Relaxed structures: ZrSnSe4

Sheets with different numbers of (001) layers were taken from layered ZrSnSe4, stacked as in the bulk. Indices refer to the conventional cell of the ordered crystal (Imm2). Each sheet stands free in vacuum, and its atoms and in-plane lattice relaxed.

ZrSnSe4 (Imm2), relaxed in rVV10 (our DFT code):
{"group": "Imm2", "cell": {"a": 3.86, "b": 5.687, "c": 14.868}, "sites": [["Se", "2b", 0, 0.5, 0.0535], ["Se", "2b", 0, 0.5, 0.6308], ["Se", "4d", 0, 0.2866, 0.3871], ["Sn", "2a", 0, 0, 0.6868], ["Zr", "2a", 0, 0, 0.9989]]}

ZrSnSe4 (Imm2), relaxed in vdW-DF2 (VASP):
{"group": "Imm2", "cell": {"a": 3.955, "b": 5.875, "c": 15.594}, "sites": [["Se", "2b", 0, 0.5, 0.0536], ["Se", "2b", 0, 0.5, 0.6265], ["Se", "4d", 0, 0.2921, 0.3915], ["Sn", "2a", 0, 0, 0.6812], ["Zr", "2a", 0, 0, 0]]}

ZrSnSe4 (Imm2), relaxed in LDA (CP2K):
{"group": "Imm2", "cell": {"a": 3.737, "b": 5.405, "c": 13.763}, "sites": [["Se", "2b", 0, 0.5, 0.0581], ["Se", "2b", 0, 0.5, 0.6339], ["Se", "4d", 0, 0.2555, 0.3809], ["Sn", "2a", 0, 0, 0.6976], ["Zr", "2a", 0, 0, 0.9926]]}

A sheet of ZrSnSe4 (Imm2), 1 layer, relaxed in r2SCAN+rVV10 (our DFT code):
6
Lattice="5.6102 0 0 0 3.7897 0 0 0 17.4561" pbc="T T F"
Sn 0 0 6.548
Se 2.805 0 7.343
Se 0 1.895 8.459
Zr 2.805 1.895 9.298
Se 1.631 0 10.935
Se 3.979 0 10.935

A sheet of ZrSnSe4 (Imm2), 1 layer, relaxed in rVV10 (our DFT code):
6
Lattice="5.692 0 0 0 3.8379 0 0 0 17.4561" pbc="T T F"
Sn 0 0 6.5
Se 2.846 0 7.325
Se 0 1.919 8.463
Zr 2.846 1.919 9.311
Se 1.642 0 10.96
Se 4.05 0 10.96

A sheet of ZrSnSe4 (Imm2), 1 layer, relaxed in vdW-DF2 (VASP):
6
Lattice="5.8766 0 0 0 3.931 0 0 0 17.4561" pbc="T T F"
Sn 0 0 6.471
Se 2.938 0 7.312
Se 0 1.965 8.446
Zr 2.938 1.965 9.312
Se 1.723 0 10.988
Se 4.154 0 10.988

A sheet of ZrSnSe4 (Imm2), 1 layer, relaxed in LDA (CP2K):
6
Lattice="5.4791 0 0 0 3.7225 0 0 0 17.4561" pbc="T T F"
Sn 0 0 6.553
Se 2.74 0 7.365
Se 0 1.861 8.479
Zr 2.74 1.861 9.311
Se 1.549 0 10.905
Se 3.931 0 10.905

A sheet of ZrSnSe4 (Imm2), 2 layers, relaxed in r2SCAN+rVV10 (our DFT code):
12
Lattice="5.6144 0 0 0 3.7891 0 0 0 24.8927" pbc="T T F"
Sn 0 0 6.487
Se 2.807 0 7.275
Se 0 1.895 8.4
Zr 2.807 1.895 9.232
Se 1.633 0 10.874
Se 3.981 0 10.874
Sn 2.807 1.895 14.067
Se 0 1.895 14.828
Se 2.807 0 15.972
Zr 0 0 16.79
Se 1.174 1.895 18.428
Se 4.44 1.895 18.428

A sheet of ZrSnSe4 (Imm2), 2 layers, relaxed in rVV10 (our DFT code):
12
Lattice="5.6764 0 0 0 3.8404 0 0 0 24.8927" pbc="T T F"
Sn 0 0 6.456
Se 2.838 0 7.292
Se 0 1.92 8.421
Zr 2.838 1.92 9.281
Se 1.611 0 10.919
Se 4.065 0 10.919
Sn 2.838 1.92 13.981
Se 0 1.92 14.789
Se 2.838 0 15.952
Zr 0 0 16.783
Se 1.204 1.92 18.432
Se 4.472 1.92 18.432

A sheet of ZrSnSe4 (Imm2), 2 layers, relaxed in vdW-DF2 (VASP):
12
Lattice="5.8775 0 0 0 3.9345 0 0 0 24.8927" pbc="T T F"
Sn 0 0 6.228
Se 2.939 0 7.069
Se 0 1.967 8.203
Zr 2.939 1.967 9.07
Se 1.716 0 10.744
Se 4.161 0 10.744
Sn 2.939 1.967 14.164
Se 0 1.967 14.982
Se 2.939 0 16.137
Zr 0 0 16.987
Se 1.215 1.967 18.664
Se 4.662 1.967 18.664

A sheet of ZrSnSe4 (Imm2), 2 layers, relaxed in LDA (CP2K):
12
Lattice="5.4129 0 0 0 3.7306 0 0 0 24.8927" pbc="T T F"
Sn 0 0 6.735
Se 2.706 0 7.607
Se 0 1.865 8.641
Zr 2.706 1.865 9.558
Se 1.407 0 11.103
Se 4.006 0 11.103
Sn 2.706 1.865 13.767
Se 0 1.865 14.601
Se 2.706 0 15.715
Zr 0 0 16.553
Se 1.201 1.865 18.136
Se 4.212 1.865 18.136
